Relaxed structures from a DFT study of Nb on W's site in free-standing monolayer WS2 (2H) under 2% biaxial tension

They can include metastable forms and reference structures, such as a clean host or a free molecule. Learned potentials proposed many of the starting structures, and made any amorphous part.

A slab (NbS72W35, charge +2, net moment 1 μB), relaxed in r2SCAN+rVV10:
108
Lattice="19.4003 0 0 -9.7001 16.8011 0 0 0 19" pbc="T T F"
S -8.026 15.835 7.946
S -0.004 1.926 7.958
S 3.239 1.87 7.966
S 6.474 1.868 7.968
S 9.702 1.867 7.97
S 12.929 1.868 7.968
S 16.171 1.865 7.973
S -1.622 4.705 7.958
S 1.625 4.695 7.964
S 4.853 4.671 7.968
S 8.086 4.668 7.971
S 11.318 4.667 7.972
S 14.548 4.669 7.968
S -3.234 7.477 7.969
S 0.001 7.482 7.967
S 3.235 7.478 7.966
S 6.468 7.468 7.971
S 9.701 7.465 7.971
S 12.933 7.466 7.97
S -4.842 10.261 7.97
S -1.614 10.27 7.97
S 1.615 10.27 7.972
S 4.842 10.261 7.967
S 8.081 10.263 7.969
S 11.32 10.262 7.969
S -6.447 13.049 7.968
S 6.447 13.048 7.967
S -3.221 13.061 7.968
S 0 13.064 7.971
S 3.221 13.06 7.969
S 9.7 13.061 7.968
S 8.029 15.841 7.958
S -4.825 15.86 7.967
S -1.607 15.864 7.97
S 1.609 15.864 7.97
S 4.814 15.853 7.961
W 6.483 0.001 9.507
W 9.699 0.002 9.511
W 12.922 -0.001 9.508
W 1.62 2.826 9.498
W 4.851 2.8 9.504
W 8.087 2.798 9.509
W 11.318 2.801 9.51
W 14.552 2.798 9.505
W -1.616 2.852 9.499
W -3.238 5.612 9.507
W 0.001 5.618 9.504
W 3.24 5.615 9.505
W 6.471 5.603 9.508
W 9.698 5.601 9.511
W 12.935 5.6 9.51
W -1.615 8.405 9.51
W 1.621 8.407 9.51
W 4.846 8.403 9.509
W 8.085 8.396 9.509
W 11.32 8.4 9.51
W 14.548 8.4 9.51
W -6.457 11.187 9.508
W -3.226 11.2 9.511
W -0.003 11.202 9.513
W 3.231 11.195 9.511
W 6.457 11.189 9.507
W 9.7 11.199 9.505
W -8.067 13.983 9.5
W -4.835 13.992 9.506
W -1.611 13.995 9.511
W 1.613 13.999 9.512
W 4.834 13.991 9.507
W 8.064 13.986 9.501
Nb -9.674 16.787 9.495
W -6.443 16.797 9.499
W 6.423 16.775 9.5
S -0.003 1.922 11.036
S 3.234 1.869 11.033
S 6.469 1.868 11.045
S 12.934 1.868 11.047
S 16.176 1.863 11.028
S -1.62 4.699 11.047
S 1.623 4.689 11.04
S 4.85 4.668 11.043
S 8.084 4.667 11.048
S 11.319 4.667 11.05
S 14.551 4.666 11.046
S -3.233 7.473 11.05
S 0.001 7.476 11.049
S 6.468 7.467 11.047
S 9.701 7.466 11.049
S 8.082 10.267 11.045
S 11.319 10.265 11.046
S -6.451 13.054 11.04
S 6.452 13.052 11.042
S 9.701 13.066 11.036
S -8.03 15.838 11.049
S 8.034 15.845 11.037
S -4.831 15.862 11.039
S 4.821 15.855 11.049
S 9.701 1.868 11.051
S 3.235 7.474 11.051
S 12.933 7.466 11.051
S -4.844 10.262 11.05
S -1.615 10.268 11.053
S 1.616 10.268 11.052
S 4.845 10.262 11.052
S -3.225 13.063 11.051
S 0 13.065 11.054
S 3.225 13.062 11.051
S -1.611 15.866 11.05
S 1.612 15.866 11.051

A slab (NbS72W35, charge +1), relaxed in r2SCAN+rVV10:
108
Lattice="19.4003 0 0 -9.7001 16.8011 0 0 0 19" pbc="T T F"
S 0.001 1.923 7.954
S 3.237 1.868 7.968
S 6.473 1.867 7.963
S 9.702 1.867 7.963
S 12.93 1.867 7.965
S 16.166 1.867 7.97
S -1.622 4.694 7.963
S 1.624 4.694 7.962
S 4.854 4.671 7.962
S 8.086 4.668 7.962
S 11.317 4.667 7.963
S 14.549 4.671 7.964
S -3.233 7.477 7.96
S 0.001 7.482 7.959
S 3.235 7.478 7.959
S 6.469 7.468 7.961
S 9.702 7.466 7.962
S 12.935 7.467 7.962
S -4.841 10.262 7.961
S -1.612 10.27 7.961
S 1.615 10.27 7.96
S 4.843 10.263 7.96
S 8.083 10.264 7.964
S 11.32 10.263 7.964
S -6.445 13.049 7.965
S 6.448 13.05 7.965
S -3.22 13.061 7.961
S 0.001 13.065 7.962
S 3.222 13.061 7.962
S 9.701 13.065 7.97
S -8.033 15.839 7.955
S 8.035 15.839 7.956
S -4.823 15.859 7.964
S -1.606 15.864 7.961
S 1.609 15.864 7.962
S 4.825 15.859 7.966
Nb 0.001 0 9.498
W -1.618 2.828 9.499
W 1.621 2.828 9.498
W 4.852 2.801 9.499
W 8.087 2.801 9.502
W 11.316 2.801 9.503
W 14.551 2.8 9.502
W -3.238 5.616 9.501
W 0.001 5.621 9.499
W 3.24 5.616 9.499
W 6.47 5.602 9.501
W 9.702 5.601 9.502
W 12.934 5.602 9.502
W -4.847 8.402 9.502
W -1.615 8.408 9.502
W 1.618 8.408 9.501
W 4.85 8.402 9.501
W 8.084 8.399 9.502
W 11.319 8.399 9.502
W -6.455 11.189 9.502
W -3.226 11.198 9.503
W 0.001 11.201 9.503
W 3.228 11.198 9.503
W 6.458 11.188 9.502
W 9.701 11.2 9.501
W -8.059 13.984 9.5
W -4.832 13.991 9.502
W -1.609 13.997 9.504
W 1.612 13.997 9.504
W 4.834 13.991 9.503
W 8.062 13.985 9.501
W -6.44 16.79 9.499
W -3.216 16.799 9.502
W 0.001 16.799 9.504
W 3.219 16.799 9.503
W 6.442 16.79 9.501
S 0.002 1.923 11.041
S 3.236 1.868 11.029
S 6.471 1.868 11.039
S 9.701 1.868 11.043
S 12.931 1.868 11.041
S 16.168 1.868 11.031
S -1.62 4.693 11.036
S 1.624 4.692 11.035
S 4.853 4.67 11.037
S 8.085 4.668 11.042
S 11.317 4.668 11.042
S 14.55 4.671 11.039
S -3.232 7.476 11.043
S 0.002 7.48 11.042
S 3.235 7.476 11.042
S 6.468 7.467 11.041
S 9.701 7.466 11.042
S 12.935 7.467 11.042
S -4.841 10.262 11.044
S -1.613 10.269 11.045
S 1.615 10.268 11.044
S 4.844 10.262 11.043
S 8.083 10.264 11.039
S 11.32 10.264 11.04
S 6.449 13.05 11.038
S -6.447 13.05 11.038
S -3.221 13.061 11.044
S 0.001 13.064 11.046
S 3.223 13.061 11.045
S 9.701 13.066 11.031
S -8.033 15.84 11.042
S 8.037 15.84 11.043
S -4.825 15.861 11.037
S -1.608 15.864 11.045
S 1.61 15.864 11.045
S 4.827 15.86 11.039

A slab (NbS72W35, charge +1, net moment 2 μB), relaxed in r2SCAN+rVV10:
108
Lattice="19.4003 0 0 -9.7001 16.8011 0 0 0 19" pbc="T T F"
S -8.028 15.836 7.944
S -0.004 1.924 7.957
S 3.236 1.868 7.964
S 6.471 1.867 7.961
S 9.701 1.867 7.96
S 12.932 1.867 7.96
S 16.173 1.863 7.971
S -1.621 4.701 7.953
S 1.623 4.689 7.961
S 4.851 4.669 7.962
S 8.084 4.667 7.961
S 11.318 4.667 7.961
S 14.549 4.667 7.961
S -3.234 7.474 7.96
S 0 7.478 7.959
S 3.234 7.475 7.957
S 6.467 7.467 7.962
S 9.701 7.466 7.961
S 12.933 7.466 7.96
S -4.844 10.262 7.96
S -1.615 10.269 7.958
S 1.615 10.268 7.96
S 4.844 10.262 7.957
S 8.081 10.265 7.962
S 11.319 10.264 7.961
S -6.451 13.052 7.962
S -3.224 13.062 7.958
S 0 13.065 7.958
S 3.223 13.061 7.959
S 6.451 13.051 7.961
S 9.701 13.063 7.964
S 8.03 15.842 7.957
S -4.829 15.861 7.962
S -1.61 15.865 7.96
S 1.61 15.865 7.959
S 4.818 15.854 7.954
W 6.482 0.001 9.501
W 9.698 0.002 9.501
W 1.621 2.823 9.5
W 4.85 2.801 9.501
W 8.086 2.798 9.501
W 11.318 2.801 9.501
W 14.551 2.799 9.501
W -1.616 2.851 9.5
W -3.237 5.611 9.501
W -0.001 5.616 9.501
W 3.238 5.613 9.501
W 6.47 5.603 9.501
W 9.698 5.601 9.501
W 12.934 5.599 9.501
W -1.616 8.404 9.501
W 1.62 8.406 9.501
W 4.845 8.402 9.501
W 8.085 8.396 9.501
W 11.319 8.4 9.501
W 14.547 8.4 9.501
W -6.459 11.187 9.501
W -3.226 11.2 9.501
W -0.003 11.202 9.501
W 3.231 11.194 9.501
W 6.458 11.19 9.501
W 9.699 11.199 9.501
W -8.068 13.983 9.5
W -4.837 13.993 9.501
W -1.612 13.995 9.501
W 1.613 13.999 9.501
W 4.835 13.992 9.501
W 8.066 13.986 9.5
Nb -9.673 16.785 9.499
W -6.444 16.796 9.5
W 3.222 16.799 9.501
W 6.422 16.775 9.501
S -0.004 1.922 11.043
S 3.236 1.868 11.037
S 6.47 1.867 11.041
S 9.701 1.867 11.043
S 12.932 1.867 11.042
S 16.174 1.863 11.03
S -1.621 4.7 11.048
S 1.623 4.688 11.041
S 4.851 4.669 11.04
S 8.084 4.667 11.041
S 11.318 4.667 11.041
S 14.549 4.667 11.042
S -3.234 7.474 11.043
S 0 7.477 11.043
S 3.234 7.474 11.045
S 6.467 7.467 11.04
S 9.701 7.466 11.041
S 12.933 7.466 11.043
S -4.844 10.262 11.042
S -1.615 10.269 11.044
S 1.615 10.268 11.042
S 4.844 10.262 11.045
S 8.081 10.266 11.041
S 11.319 10.264 11.042
S -6.451 13.052 11.04
S -3.224 13.063 11.044
S 0 13.065 11.044
S 3.224 13.062 11.043
S 6.451 13.051 11.041
S 9.701 13.064 11.037
S 8.032 15.843 11.043
S -4.829 15.861 11.039
S -1.61 15.865 11.042
S 1.61 15.865 11.043
S 4.819 15.854 11.048
S -8.028 15.836 11.056

A slab (NbS72W35, net moment 1 μB), relaxed in r2SCAN+rVV10:
108
Lattice="19.4003 0 0 -9.7001 16.8011 0 0 0 19" pbc="T T F"
S 0 1.923 7.951
S 3.236 1.867 7.966
S 6.472 1.866 7.961
S 9.702 1.866 7.962
S 12.931 1.866 7.964
S 16.166 1.867 7.969
S -1.621 4.691 7.962
S 1.623 4.692 7.96
S 4.853 4.67 7.96
S 8.086 4.667 7.961
S 11.317 4.667 7.962
S 14.549 4.67 7.963
S -3.233 7.476 7.96
S 0.001 7.48 7.959
S 3.235 7.476 7.958
S 6.468 7.467 7.961
S 9.701 7.466 7.961
S 12.935 7.467 7.962
S -4.842 10.263 7.96
S -1.613 10.269 7.96
S 1.615 10.27 7.96
S 4.844 10.263 7.96
S 8.082 10.264 7.963
S 11.32 10.264 7.963
S -6.447 13.051 7.962
S -3.222 13.061 7.96
S 0.001 13.065 7.961
S 3.223 13.062 7.961
S 6.449 13.051 7.963
S 9.7 13.066 7.968
S -8.034 15.839 7.951
S 8.035 15.839 7.953
S -4.825 15.86 7.962
S -1.608 15.864 7.96
S 1.61 15.864 7.962
S 4.827 15.86 7.964
Nb 0.001 0 9.499
W -1.619 2.827 9.5
W 1.621 2.827 9.499
W 4.852 2.801 9.5
W 8.086 2.801 9.502
W 11.316 2.8 9.504
W 14.551 2.8 9.503
W -3.237 5.614 9.502
W 0.001 5.618 9.5
W 3.239 5.614 9.5
W 6.469 5.601 9.501
W 9.701 5.6 9.503
W 12.934 5.601 9.503
W -4.848 8.401 9.503
W -1.615 8.407 9.502
W 1.617 8.407 9.502
W 4.849 8.401 9.502
W 8.084 8.399 9.502
W 11.318 8.399 9.503
W -6.456 11.19 9.502
W -3.227 11.198 9.503
W 0.001 11.201 9.504
W 3.229 11.198 9.504
W 6.458 11.19 9.503
W 9.701 11.2 9.502
W -8.061 13.985 9.5
W -4.834 13.992 9.502
W -1.611 13.998 9.504
W 1.612 13.997 9.505
W 4.835 13.992 9.504
W 8.063 13.985 9.501
W -6.441 16.791 9.499
W -3.219 16.798 9.502
W 0.001 16.799 9.504
W 3.22 16.798 9.504
W 6.443 16.79 9.502
S 0.001 1.922 11.047
S 3.235 1.868 11.032
S 6.47 1.867 11.041
S 9.7 1.867 11.045
S 12.932 1.867 11.043
S 16.168 1.867 11.035
S -1.62 4.69 11.04
S 1.623 4.69 11.039
S 4.852 4.669 11.04
S 8.085 4.667 11.043
S 11.317 4.668 11.044
S 14.55 4.67 11.042
S -3.233 7.475 11.045
S 0.001 7.478 11.044
S 3.235 7.475 11.044
S 6.468 7.467 11.043
S 9.701 7.466 11.044
S 12.934 7.467 11.044
S -4.843 10.263 11.046
S -1.614 10.268 11.046
S 1.615 10.268 11.046
S 4.844 10.262 11.046
S 8.083 10.264 11.042
S 11.319 10.265 11.042
S -6.448 13.052 11.041
S -3.223 13.062 11.046
S 0 13.064 11.047
S 3.224 13.061 11.047
S 6.45 13.051 11.042
S 9.701 13.067 11.035
S -8.034 15.84 11.047
S 8.037 15.84 11.049
S -4.827 15.861 11.04
S -1.61 15.865 11.046
S 1.61 15.864 11.047
S 4.829 15.86 11.043

A slab (NbS72W35, charge +1), relaxed in HSE06:
108
Lattice="19.3326 0 0 -9.6663 16.7425 0 0 0 19" pbc="T T F"
S 0 1.918 7.964
S 3.225 1.862 7.973
S 6.45 1.86 7.966
S 9.666 1.861 7.964
S 12.883 1.861 7.965
S 16.108 1.862 7.973
S -1.617 4.681 7.967
S 1.617 4.68 7.967
S 4.836 4.655 7.966
S 8.057 4.651 7.964
S 11.276 4.651 7.964
S 14.496 4.655 7.965
S 6.445 7.441 7.964
S 9.666 7.44 7.964
S 12.888 7.441 7.964
S -3.223 7.452 7.962
S 0 7.457 7.962
S 3.223 7.452 7.962
S -4.824 10.225 7.962
S -1.608 10.234 7.962
S 1.608 10.233 7.962
S 4.824 10.225 7.962
S 8.053 10.226 7.966
S 11.28 10.226 7.966
S -6.421 13.002 7.968
S -3.208 13.014 7.962
S 0 13.018 7.962
S 3.208 13.014 7.962
S 6.422 13.002 7.967
S 9.667 13.018 7.973
S -8.005 15.783 7.964
S -4.804 15.803 7.968
S -1.601 15.808 7.962
S 1.601 15.808 7.962
S 4.804 15.803 7.967
S 8.005 15.783 7.964
Nb 0 0 9.498
W -1.615 2.822 9.498
W 1.615 2.821 9.498
W 4.834 2.791 9.499
W 8.058 2.791 9.5
W 11.275 2.791 9.499
W 14.499 2.791 9.498
W -3.229 5.598 9.499
W 0 5.603 9.499
W 3.229 5.598 9.499
W 6.446 5.582 9.5
W 9.666 5.581 9.5
W 12.887 5.582 9.499
W -4.831 8.372 9.5
W -1.611 8.379 9.5
W 1.611 8.379 9.5
W 4.832 8.372 9.5
W 8.055 8.369 9.5
W 11.278 8.369 9.5
W -6.433 11.148 9.499
W 6.433 11.147 9.499
W -3.215 11.158 9.5
W 0 11.162 9.5
W 3.215 11.158 9.5
W 9.666 11.16 9.499
W -8.03 13.933 9.498
W -4.813 13.941 9.499
W -1.604 13.948 9.5
W 1.604 13.948 9.5
W 4.814 13.941 9.499
W 8.03 13.934 9.498
W -6.416 16.73 9.498
W -3.204 16.74 9.5
W 0 16.741 9.5
W 3.204 16.74 9.499
W 6.415 16.73 9.498
S 0 1.918 11.031
S 3.224 1.862 11.023
S 6.449 1.861 11.033
S 9.666 1.861 11.036
S 12.884 1.861 11.032
S 16.109 1.861 11.023
S -1.617 4.68 11.03
S 1.617 4.68 11.03
S 4.836 4.655 11.033
S 8.056 4.651 11.036
S 11.276 4.651 11.035
S 14.497 4.655 11.032
S 6.445 7.441 11.036
S 9.666 7.44 11.036
S 12.888 7.441 11.036
S -3.223 7.451 11.037
S 0 7.456 11.037
S 3.223 7.451 11.037
S -4.825 10.225 11.037
S -1.608 10.233 11.038
S 1.608 10.233 11.038
S 4.825 10.226 11.037
S 8.053 10.227 11.033
S 11.28 10.227 11.033
S -6.422 13.002 11.03
S -3.209 13.014 11.038
S 0 13.018 11.038
S 3.209 13.014 11.037
S 6.422 13.002 11.03
S 9.666 13.019 11.023
S -8.006 15.784 11.032
S -4.805 15.803 11.031
S -1.602 15.808 11.037
S 1.602 15.808 11.037
S 4.805 15.803 11.03
S 8.006 15.784 11.031

A slab (NbS72W35, net moment 1 μB), relaxed in HSE06:
108
Lattice="19.3326 0 0 -9.6663 16.7425 0 0 0 19" pbc="T T F"
S 0 1.918 7.963
S 3.223 1.861 7.972
S 6.448 1.86 7.964
S 9.666 1.861 7.962
S 12.885 1.86 7.965
S 16.11 1.861 7.973
S -1.616 4.678 7.966
S 1.616 4.677 7.965
S 4.835 4.654 7.964
S 8.056 4.651 7.962
S 11.277 4.651 7.963
S 14.498 4.653 7.965
S -3.223 7.45 7.961
S 3.223 7.45 7.961
S 6.445 7.441 7.963
S 9.666 7.44 7.962
S 12.888 7.44 7.963
S 0 7.454 7.961
S -4.826 10.226 7.96
S -1.609 10.233 7.96
S 1.609 10.233 7.96
S 4.826 10.226 7.961
S 8.053 10.228 7.964
S 11.279 10.228 7.964
S -6.424 13.004 7.965
S -3.211 13.015 7.96
S 0 13.019 7.96
S 3.211 13.015 7.961
S 6.424 13.004 7.966
S 9.666 13.02 7.972
S -8.005 15.783 7.962
S -4.807 15.803 7.965
S -1.603 15.809 7.96
S 1.603 15.809 7.961
S 4.807 15.803 7.966
S 8.005 15.783 7.963
Nb 0 0 9.502
W 9.666 -0.002 9.499
W -1.615 2.821 9.501
W 1.615 2.82 9.501
W 4.834 2.791 9.5
W 8.057 2.791 9.499
W 11.276 2.791 9.5
W 14.499 2.791 9.501
W -3.228 5.595 9.5
W 0 5.601 9.5
W 3.228 5.596 9.5
W 6.446 5.582 9.499
W 9.666 5.581 9.499
W 12.887 5.582 9.5
W -4.832 8.372 9.5
W -1.611 8.378 9.5
W 1.611 8.378 9.5
W 4.832 8.372 9.5
W 8.055 8.369 9.5
W 11.277 8.369 9.5
W -6.434 11.149 9.5
W 6.434 11.149 9.5
W -3.216 11.158 9.499
W 0 11.161 9.499
W 3.216 11.158 9.5
W 9.666 11.16 9.5
W -8.031 13.933 9.5
W -4.816 13.942 9.499
W -1.605 13.948 9.499
W 1.605 13.948 9.5
W 4.815 13.942 9.5
W 8.031 13.934 9.501
W -6.416 16.731 9.5
W -3.207 16.74 9.499
W 3.206 16.74 9.5
W 6.416 16.73 9.501
S 0 1.919 11.04
S 3.224 1.861 11.029
S 6.448 1.86 11.035
S 9.666 1.861 11.036
S 12.884 1.86 11.036
S 16.109 1.861 11.029
S -1.617 4.678 11.035
S 1.617 4.678 11.035
S 4.835 4.654 11.035
S 8.056 4.651 11.036
S 11.276 4.651 11.037
S 14.497 4.654 11.036
S 3.223 7.45 11.039
S 6.445 7.44 11.037
S 9.666 7.44 11.037
S 12.888 7.441 11.037
S -3.223 7.45 11.039
S 0 7.455 11.039
S -4.826 10.226 11.038
S -1.609 10.233 11.038
S 1.608 10.233 11.039
S 4.826 10.226 11.039
S 8.053 10.228 11.036
S 11.279 10.228 11.035
S -6.423 13.003 11.035
S -3.21 13.015 11.038
S 0 13.019 11.038
S 3.21 13.015 11.039
S 6.423 13.003 11.035
S 9.666 13.02 11.029
S -8.004 15.782 11.039
S -4.807 15.803 11.035
S -1.603 15.808 11.038
S 1.602 15.808 11.038
S 4.806 15.803 11.035
S 8.004 15.783 11.04

A slab (NbS72W35, charge -1), relaxed in r2SCAN+rVV10:
108
Lattice="19.4003 0 0 -9.7001 16.8011 0 0 0 19" pbc="T T F"
S 0.001 1.914 7.941
S -8.042 15.843 7.941
S 8.044 15.845 7.942
S 3.232 1.866 7.962
S 6.468 1.866 7.958
S 9.701 1.866 7.958
S 12.934 1.866 7.959
S 16.168 1.866 7.963
S -1.62 4.681 7.958
S 1.62 4.68 7.958
S 4.849 4.668 7.958
S 8.083 4.667 7.958
S 11.317 4.667 7.958
S 14.551 4.668 7.959
S -3.233 7.472 7.957
S 0 7.473 7.957
S 3.233 7.472 7.957
S 6.466 7.468 7.958
S 9.7 7.468 7.958
S 12.934 7.468 7.958
S -4.846 10.265 7.956
S -1.615 10.268 7.956
S 1.616 10.268 7.956
S 4.846 10.265 7.956
S 8.082 10.268 7.959
S 11.318 10.267 7.959
S -6.456 13.057 7.957
S -3.228 13.064 7.956
S 0.001 13.065 7.956
S 3.229 13.065 7.957
S 6.457 13.059 7.958
S 9.7 13.069 7.963
S -4.836 15.863 7.957
S -1.612 15.865 7.956
S 1.614 15.865 7.956
S 4.838 15.864 7.958
Nb 0.001 0 9.501
W -1.619 2.818 9.5
W 1.62 2.817 9.5
W 4.85 2.8 9.499
W 8.084 2.8 9.499
W 11.317 2.8 9.499
W 14.551 2.8 9.5
W -3.235 5.61 9.499
W 0 5.611 9.5
W 3.234 5.609 9.499
W 6.466 5.601 9.499
W 9.7 5.6 9.499
W 12.934 5.601 9.499
W -4.848 8.402 9.499
W -1.616 8.405 9.499
W 1.616 8.404 9.499
W 4.848 8.402 9.499
W 8.083 8.4 9.499
W 11.317 8.4 9.499
W -6.459 11.195 9.499
W -3.23 11.199 9.499
W 0 11.201 9.499
W 3.23 11.199 9.499
W 6.459 11.195 9.499
W 9.7 11.201 9.5
W -8.069 13.989 9.5
W -4.841 13.996 9.499
W -1.613 13.998 9.498
W 1.614 13.998 9.499
W 4.842 13.996 9.5
W 8.071 13.99 9.501
W -6.449 16.794 9.499
W -3.224 16.797 9.498
W 0 16.799 9.498
W 3.226 16.798 9.499
W 6.451 16.795 9.5
S 3.233 1.866 11.036
S 6.468 1.866 11.039
S 9.7 1.866 11.039
S 12.933 1.866 11.04
S 16.168 1.866 11.037
S -1.62 4.681 11.041
S 1.62 4.681 11.042
S 4.85 4.668 11.04
S 8.083 4.667 11.039
S 11.317 4.667 11.04
S 14.551 4.668 11.04
S -3.233 7.472 11.042
S 0 7.473 11.042
S 3.233 7.472 11.042
S 6.466 7.467 11.04
S 9.7 7.467 11.04
S 12.934 7.468 11.04
S -4.845 10.265 11.042
S -1.615 10.268 11.041
S 1.615 10.268 11.041
S 4.846 10.265 11.042
S 8.082 10.267 11.04
S 11.318 10.267 11.04
S -6.456 13.058 11.041
S -3.228 13.064 11.041
S 0.001 13.065 11.041
S 3.228 13.065 11.041
S 6.457 13.058 11.041
S 9.701 13.069 11.038
S -4.836 15.863 11.041
S -1.612 15.865 11.041
S 1.613 15.865 11.041
S 4.837 15.864 11.042
S 0.001 1.914 11.059
S -8.041 15.844 11.059
S 8.044 15.844 11.059

A slab (NbS72W35, charge -1), relaxed in HSE06:
108
Lattice="19.3326 0 0 -9.6663 16.7425 0 0 0 19" pbc="T T F"
S 0.001 1.905 7.948
S -8.015 15.79 7.948
S 8.019 15.79 7.945
S 3.222 1.86 7.97
S 6.445 1.86 7.965
S 9.666 1.86 7.962
S 12.888 1.86 7.961
S 16.112 1.861 7.965
S -1.613 4.664 7.963
S 1.614 4.663 7.965
S 4.833 4.651 7.966
S 8.055 4.651 7.964
S 11.277 4.651 7.962
S 14.5 4.653 7.962
S -3.222 7.446 7.961
S 0 7.446 7.962
S 3.222 7.444 7.963
S 6.443 7.441 7.964
S 9.666 7.441 7.963
S 12.889 7.442 7.963
S -4.829 10.23 7.961
S -1.61 10.232 7.961
S 1.61 10.231 7.96
S 4.829 10.229 7.961
S 8.054 10.231 7.963
S 11.278 10.231 7.964
S -6.434 13.013 7.963
S -3.218 13.019 7.961
S 0 13.02 7.959
S 3.218 13.019 7.959
S 6.436 13.013 7.96
S 9.668 13.022 7.967
S -4.821 15.809 7.964
S -1.608 15.81 7.961
S 1.607 15.81 7.958
S 4.821 15.809 7.959
Nb 0.001 0 9.501
W -1.614 2.807 9.5
W 1.615 2.806 9.502
W 4.834 2.791 9.502
W 8.056 2.79 9.5
W 11.277 2.79 9.497
W 14.499 2.791 9.497
W -3.224 5.589 9.499
W 0 5.59 9.501
W 3.223 5.589 9.502
W 6.444 5.581 9.501
W 9.666 5.581 9.499
W 12.888 5.581 9.498
W -4.831 8.372 9.499
W -1.61 8.375 9.499
W 1.611 8.375 9.5
W 4.831 8.372 9.5
W 8.055 8.371 9.5
W 11.278 8.371 9.499
W -6.437 11.156 9.5
W -3.218 11.16 9.499
W 0 11.161 9.498
W 3.219 11.16 9.497
W 6.437 11.156 9.498
W 9.666 11.161 9.499
W -8.042 13.94 9.501
W -4.825 13.947 9.5
W -1.608 13.95 9.498
W 1.608 13.95 9.496
W 4.825 13.947 9.496
W 8.043 13.94 9.498
W -6.427 16.737 9.502
W -3.213 16.739 9.5
W 0 16.74 9.497
W 3.214 16.739 9.495
W 6.428 16.737 9.497
S 3.222 1.859 11.035
S 6.447 1.859 11.037
S 9.668 1.859 11.034
S 12.888 1.859 11.032
S 16.11 1.859 11.03
S 11.278 4.65 11.034
S -1.615 4.663 11.037
S 1.614 4.664 11.039
S 4.833 4.652 11.037
S 8.056 4.65 11.036
S 14.499 4.651 11.034
S -3.222 7.446 11.037
S 0 7.447 11.037
S 3.222 7.446 11.038
S 6.444 7.442 11.036
S 9.666 7.441 11.036
S 12.889 7.441 11.035
S -4.828 10.229 11.037
S -1.609 10.233 11.036
S 1.61 10.233 11.036
S 4.829 10.23 11.036
S 8.053 10.231 11.035
S 11.278 10.231 11.035
S -6.434 13.012 11.037
S -3.216 13.019 11.036
S 0.001 13.02 11.035
S 3.218 13.02 11.034
S 6.434 13.014 11.034
S 9.666 13.022 11.032
S -4.819 15.808 11.038
S -1.606 15.809 11.036
S 1.608 15.809 11.034
S 4.82 15.808 11.033
S -0.001 1.904 11.054
S -8.016 15.789 11.055
S 8.016 15.79 11.051

A slab (NbS72W35, charge -2, net moment 1 μB), relaxed in r2SCAN+rVV10:
108
Lattice="19.4003 0 0 -9.7001 16.8011 0 0 0 19" pbc="T T F"
S 0.001 1.913 7.943
S -8.042 15.844 7.943
S 8.045 15.845 7.943
S 3.233 1.866 7.964
S 6.467 1.866 7.962
S 9.701 1.866 7.961
S 12.935 1.866 7.962
S 16.169 1.866 7.964
S -1.619 4.68 7.96
S 1.619 4.68 7.96
S 4.849 4.667 7.962
S 8.084 4.667 7.961
S 11.317 4.667 7.961
S 14.551 4.667 7.962
S -3.234 7.472 7.96
S 0 7.471 7.96
S 3.234 7.471 7.96
S 6.466 7.467 7.962
S 9.7 7.467 7.961
S 12.934 7.467 7.962
S -4.846 10.264 7.96
S -1.614 10.268 7.96
S 1.615 10.268 7.96
S 4.847 10.264 7.959
S 8.083 10.268 7.962
S 11.317 10.268 7.963
S -6.456 13.058 7.96
S -3.229 13.065 7.96
S 0 13.065 7.959
S 3.23 13.065 7.96
S 6.458 13.059 7.96
S 9.701 13.069 7.964
S -4.837 15.863 7.96
S -1.612 15.865 7.959
S 1.613 15.866 7.959
S 4.839 15.863 7.96
Nb 0.001 0 9.5
W -1.619 2.817 9.5
W 1.622 2.816 9.5
W 4.849 2.799 9.5
W 8.084 2.8 9.499
W 11.317 2.8 9.499
W 14.553 2.799 9.499
W -3.233 5.609 9.5
W 0 5.608 9.5
W 3.234 5.608 9.5
W 6.467 5.6 9.5
W 9.7 5.6 9.499
W 12.934 5.6 9.499
W -4.849 8.401 9.5
W -1.617 8.403 9.5
W 1.617 8.403 9.5
W 4.848 8.401 9.5
W 8.083 8.401 9.5
W 11.317 8.4 9.5
W -6.459 11.196 9.5
W -3.23 11.198 9.499
W 0 11.2 9.499
W 3.231 11.199 9.499
W 6.46 11.197 9.5
W 9.7 11.203 9.5
W -8.07 13.989 9.5
W -4.842 13.996 9.5
W -1.613 13.999 9.499
W 1.614 13.999 9.499
W 4.843 13.997 9.499
W 8.072 13.989 9.5
W -6.45 16.795 9.5
W -3.225 16.797 9.499
W 0.001 16.799 9.499
W 3.227 16.797 9.499
W 6.452 16.796 9.5
S 3.233 1.866 11.036
S 6.467 1.866 11.037
S 9.701 1.865 11.037
S 12.934 1.866 11.036
S 16.169 1.866 11.036
S -1.619 4.68 11.039
S 1.619 4.68 11.04
S 4.85 4.667 11.037
S 8.084 4.667 11.038
S 11.317 4.667 11.037
S 14.551 4.667 11.037
S -3.234 7.472 11.039
S 0 7.471 11.039
S 3.234 7.472 11.04
S 6.466 7.467 11.037
S 9.7 7.466 11.038
S 12.934 7.467 11.038
S -4.846 10.264 11.04
S -1.614 10.268 11.039
S 1.615 10.268 11.039
S 4.846 10.264 11.039
S 8.083 10.268 11.037
S 11.317 10.268 11.037
S -6.456 13.058 11.04
S -3.229 13.065 11.039
S 0.001 13.065 11.038
S 3.23 13.065 11.038
S 6.457 13.059 11.039
S 9.701 13.069 11.037
S -4.837 15.863 11.04
S -1.611 15.865 11.039
S 1.613 15.865 11.039
S 4.838 15.863 11.039
S 0.001 1.913 11.057
S -8.042 15.844 11.057
S 8.045 15.845 11.057
